Relaxed structures: amorphous Al0.5Dy0.5O1.29N0.14 on GaN

The learned potential PET-MAD made the insulator by melting and quenching. DFT then relaxed each cell, the stacks only partly.

A periodic stack with two interfaces, and hydrogen caps where the channel is cut (Al24Dy24Ga120H18N128O69), relaxed in r2SCAN:
383
Lattice="9.5674 5.5237 0 -9.5674 5.5237 0 0 0 47.1981" pbc="T T T"
Ga 1.623 2.79 0.005
Ga -4.848 2.889 0.021
Ga -6.295 5.333 0.018
Ga -3.107 5.546 0.014
Ga -0.009 5.527 0.092
Ga -4.809 8.248 0.104
Ga 1.542 8.287 0.064
Ga -1.609 8.323 0.171
N -0.009 1.886 0.55
N 6.322 7.388 0.509
N -7.991 4.626 0.62
N 4.742 4.598 0.598
N 7.932 4.674 0.636
N -6.401 7.258 0.59
N -1.583 4.573 0.659
N 1.63 4.623 0.667
N -3.188 7.383 0.704
N -0.03 7.373 0.715
N 3.164 7.405 0.661
N -4.671 4.672 0.751
Ga -3.191 1.848 2.513
Ga -0.01 1.857 2.538
Ga -7.978 4.611 2.591
Ga -4.765 4.613 2.648
Ga -1.597 4.588 2.582
Ga 1.606 4.609 2.592
Ga 4.779 4.615 2.564
Ga 7.961 4.625 2.589
Ga -6.388 7.346 2.578
Ga -3.191 7.358 2.63
Ga 0 7.361 2.636
Ga 3.188 7.364 2.596
N 0 0 3.237
N -4.784 2.762 3.237
N -1.595 2.762 3.237
N 1.595 2.762 3.237
N 4.784 2.762 3.237
N -6.378 5.524 3.237
N -3.189 5.524 3.237
N 0 5.524 3.237
N 3.189 5.524 3.237
N 6.378 5.524 3.237
N -1.595 8.286 3.237
N 1.595 8.286 3.237
Ga 0 0 5.194
Ga -4.784 2.762 5.194
Ga -1.595 2.762 5.194
Ga 1.595 2.762 5.194
Ga 4.784 2.762 5.194
Ga -6.378 5.524 5.194
Ga -3.189 5.524 5.194
Ga 0 5.524 5.194
Ga 3.189 5.524 5.194
Ga 6.378 5.524 5.194
Ga -1.595 8.286 5.194
Ga 1.595 8.286 5.194
N -3.189 1.841 5.835
N 0 1.841 5.835
N 3.189 1.841 5.835
N -7.973 4.603 5.835
N -4.784 4.603 5.835
N -1.595 4.603 5.835
N 1.595 4.603 5.835
N 4.784 4.603 5.835
N 7.973 4.603 5.835
N -3.189 7.365 5.835
N 0 7.365 5.835
N 3.189 7.365 5.835
Ga -3.189 1.841 7.792
Ga 0 1.841 7.792
Ga 3.189 1.841 7.792
Ga -7.973 4.603 7.792
Ga -4.784 4.603 7.792
Ga -1.595 4.603 7.792
Ga 1.595 4.603 7.792
Ga 4.784 4.603 7.792
Ga 7.973 4.603 7.792
Ga -3.189 7.365 7.792
Ga 0 7.365 7.792
Ga 3.189 7.365 7.792
N 0 0 8.432
N -4.784 2.762 8.432
N -1.595 2.762 8.432
N 1.595 2.762 8.432
N 4.784 2.762 8.432
N -6.378 5.524 8.432
N -3.189 5.524 8.432
N 0 5.524 8.432
N 3.189 5.524 8.432
N 6.378 5.524 8.432
N -1.595 8.286 8.432
N 1.595 8.286 8.432
Ga 0 0 10.389
Ga -4.784 2.762 10.389
Ga -1.595 2.762 10.389
Ga 1.595 2.762 10.389
Ga 4.784 2.762 10.389
Ga -6.378 5.524 10.389
Ga -3.189 5.524 10.389
Ga 0 5.524 10.389
Ga 3.189 5.524 10.389
Ga 6.378 5.524 10.389
Ga -1.595 8.286 10.389
Ga 1.595 8.286 10.389
N -3.189 1.841 11.029
N 0 1.841 11.029
N 3.189 1.841 11.029
N -7.973 4.603 11.029
N -4.784 4.603 11.029
N -1.595 4.603 11.029
N 1.595 4.603 11.029
N 4.784 4.603 11.029
N 7.973 4.603 11.029
N -3.189 7.365 11.029
N 0 7.365 11.029
N 3.189 7.365 11.029
H -3.189 1.841 12.049
H 0 1.841 12.049
H 3.189 1.841 12.049
H -7.973 4.603 12.049
H -1.595 4.603 12.049
H 4.784 4.603 12.049
H -3.189 7.365 12.049
H 0 7.365 12.049
H 3.189 7.365 12.049
H -3.189 1.841 16.009
H 0 1.841 16.009
H 3.189 1.841 16.009
H -7.973 4.603 16.009
H -1.595 4.603 16.009
H 4.784 4.603 16.009
H -3.189 7.365 16.009
H 0 7.365 16.009
H 3.189 7.365 16.009
N -3.189 1.841 17.029
N 0 1.841 17.029
N 3.189 1.841 17.029
N -7.973 4.603 17.029
N -4.784 4.603 17.029
N -1.595 4.603 17.029
N 1.595 4.603 17.029
N 4.784 4.603 17.029
N 7.973 4.603 17.029
N -3.189 7.365 17.029
N 0 7.365 17.029
N 3.189 7.365 17.029
Ga 0 0 17.669
Ga -4.784 2.762 17.669
Ga -1.595 2.762 17.669
Ga 1.595 2.762 17.669
Ga 4.784 2.762 17.669
Ga -6.378 5.524 17.669
Ga -3.189 5.524 17.669
Ga 0 5.524 17.669
Ga 3.189 5.524 17.669
Ga 6.378 5.524 17.669
Ga -1.595 8.286 17.669
Ga 1.595 8.286 17.669
N 0 0 19.626
N -4.784 2.762 19.626
N -1.595 2.762 19.626
N 1.595 2.762 19.626
N 4.784 2.762 19.626
N -6.378 5.524 19.626
N -3.189 5.524 19.626
N 0 5.524 19.626
N 3.189 5.524 19.626
N 6.378 5.524 19.626
N -1.595 8.286 19.626
N 1.595 8.286 19.626
Ga -3.189 1.841 20.266
Ga 0 1.841 20.266
Ga 3.189 1.841 20.266
Ga -7.973 4.603 20.266
Ga -4.784 4.603 20.266
Ga -1.595 4.603 20.266
Ga 1.595 4.603 20.266
Ga 4.784 4.603 20.266
Ga 7.973 4.603 20.266
Ga -3.189 7.365 20.266
Ga 0 7.365 20.266
Ga 3.189 7.365 20.266
N -3.189 1.841 22.223
N 0 1.841 22.223
N 3.189 1.841 22.223
N -7.973 4.603 22.223
N -4.784 4.603 22.223
N -1.595 4.603 22.223
N 1.595 4.603 22.223
N 4.784 4.603 22.223
N 7.973 4.603 22.223
N -3.189 7.365 22.223
N 0 7.365 22.223
N 3.189 7.365 22.223
Ga 0 0 22.863
Ga -4.784 2.762 22.863
Ga -1.595 2.762 22.863
Ga 1.595 2.762 22.863
Ga 4.784 2.762 22.863
Ga -6.378 5.524 22.863
Ga -3.189 5.524 22.863
Ga 0 5.524 22.863
Ga 3.189 5.524 22.863
Ga 6.378 5.524 22.863
Ga -1.595 8.286 22.863
Ga 1.595 8.286 22.863
N 0 0 24.82
N -4.784 2.762 24.82
N -1.595 2.762 24.82
N 1.595 2.762 24.82
N 4.784 2.762 24.82
N -6.378 5.524 24.82
N -3.189 5.524 24.82
N 0 5.524 24.82
N 3.189 5.524 24.82
N 6.378 5.524 24.82
N -1.595 8.286 24.82
N 1.595 8.286 24.82
Ga -0.003 1.836 25.437
Ga 3.193 7.365 25.424
Ga 6.378 7.361 25.433
Ga -4.781 4.599 25.461
Ga -1.589 4.616 25.492
Ga 1.591 4.613 25.462
Ga 4.787 4.601 25.467
Ga -6.372 7.367 25.454
Ga -3.191 7.356 25.5
Ga -0.003 7.36 25.499
Ga -1.589 10.119 25.493
Ga 1.59 10.126 25.471
N 3.215 7.349 27.332
N -0.007 1.835 27.373
N 3.189 1.844 27.406
N -4.798 4.562 27.398
N 1.607 4.612 27.411
N 4.814 4.595 27.418
N 6.396 7.35 27.363
N 1.578 10.118 27.424
N -1.564 4.624 27.466
N -3.203 7.317 27.459
N 0.008 7.344 27.477
N -1.571 10.095 27.473
Ga 1.585 2.759 27.94
Ga -1.603 2.77 27.969
Ga -6.381 5.512 28.006
Ga 3.228 5.543 28.008
Ga 6.401 5.525 28.037
Ga 4.792 8.239 27.982
Ga 1.644 8.251 28.021
Ga 0.009 0.016 28.083
Ga -3.214 5.462 28.148
Ga -1.605 8.231 28.134
Ga -4.785 8.274 28.085
Ga 0.038 5.516 28.168
O -1.631 2.471 29.814
O 1.374 2.899 29.828
O -6.3 5.601 29.84
O 3.057 5.685 29.832
O 4.909 7.85 29.83
O 2.008 8.256 29.8
O 0.212 0.326 29.936
O 4.711 2.882 29.923
O -3.359 5.05 29.911
O 6.482 5.62 29.912
O -1.762 8.116 29.974
O 0.259 5.444 30.068
Al -0.072 1.989 30.533
Al 1.801 4.638 30.535
Al 6.45 7.292 30.593
Al -4.881 4.872 30.773
Al 3.343 7.499 30.761
Dy 6.304 3.774 31.008
Dy 1.451 9.909 31.162
Dy 3.212 1.861 31.295
Dy -1.07 6.601 31.541
O -5.932 3.682 31.622
O 2.49 3.84 31.922
O -4.769 6.093 32.02
O -0.208 2.402 32.204
O 2.883 6.652 32.258
N -3.012 1.951 32.379
N 0.37 8.277 32.374
O -7.593 6.025 32.554
Al -1.698 3.164 32.9
O -1.336 4.909 32.92
O -2.32 8.18 32.901
O 5.44 4.573 33.128
Al 1.782 7.567 33.321
O 8.29 5.257 33.359
Al 6.636 5.992 33.447
Al -0.82 9.074 33.496
Dy 2.965 4.846 33.727
Dy -5.753 5.106 33.796
Al -3.717 8.503 33.977
Dy 0.533 1.393 34.11
O 1.333 6.168 34.327
O 2.629 8.765 34.258
N -4.906 7.282 34.512
O -1.425 2.889 34.683
O 1.518 3.314 34.782
Dy -0.297 4.974 35.09
O 6.32 6.263 35.212
O -0.316 8.769 35.199
O -7.378 5.892 35.3
O -3.021 9.138 35.532
Al -3.879 6.392 35.823
O -2.075 6.525 35.776
O -4.456 4.741 35.856
O 3.82 4.669 35.852
Al -2.039 1.842 35.991
Dy 3.072 2.268 36.106
Dy 1.685 9.409 36.069
Al 5.536 4.948 36.152
Al -1.649 8.194 36.179
O -0.47 1.056 36.259
O 0.549 5.613 37.06
O -4.545 7.186 37.266
O -2.88 2.307 37.436
O 2.808 8.091 37.442
Dy 2.601 5.976 37.456
Al 0.363 0.777 37.788
O 5.494 5 37.895
O -1.53 8.401 37.915
O 1.949 1.556 37.956
Dy -4.128 4.1 38.015
O 0.742 10.05 37.977
Dy -0.478 6.473 38.824
Dy -3.795 8.382 38.909
O -2.42 5.085 38.983
Dy 6.525 6.437 39.146
Al -0.796 9.791 39.087
N -0.81 0.689 39.198
O -5.883 4.961 39.177
Al -6.676 6.548 39.373
O 1.879 6.354 39.46
Dy 2.267 8.743 39.492
O 5.037 7.98 39.797
O 3.86 2.392 39.942
O 0.139 8.595 40.019
O 7.192 4.21 40.096
O 0.42 3.164 40.359
Al 0.081 1.501 40.611
O -3.184 7.086 40.584
Al -2.368 5.475 40.731
O -7.872 6.103 40.651
N -0.671 6.065 41.069
Dy 1.199 4.861 41.177
Dy -1.387 8.18 41.631
Dy -4.591 3.086 41.811
Dy -4.901 7.629 41.996
O -2.962 4.455 42.055
O -0.431 1.051 42.272
O 2.907 9.103 42.295
Dy -8.056 5.39 42.668
O -2.945 7.546 43.147
O -0.087 9.266 43.098
N 4.071 3.896 43.191
O 0.772 4.586 43.237
O 4.891 6.969 43.246
O -6.421 6.707 43.421
Dy -1.41 4.712 43.93
Al 4.602 5.384 44.133
Dy 7.812 6.504 44.061
Dy 2.989 8.001 44.32
Al 3.416 2.653 44.392
Al 1.582 4.802 44.747
Al -3.095 7.451 44.844
Al -0.275 9.158 44.8
N -1.661 2.838 45.068
O 6.115 5.441 45.188
N 3.08 5.848 45.195
O -0.239 10.885 45.304
O 2.029 3.141 45.389
O -2.837 5.796 45.39
O 1.161 8.405 45.44
O 0.107 5.435 45.49
O -4.713 7.904 45.469
O -1.709 8.385 45.489
O -5.759 3.81 45.775
Ga -1.621 2.81 46.934
Ga 6.301 5.524 47.062
Ga 3.178 5.592 47.101
Ga -0.025 0.048 47.176
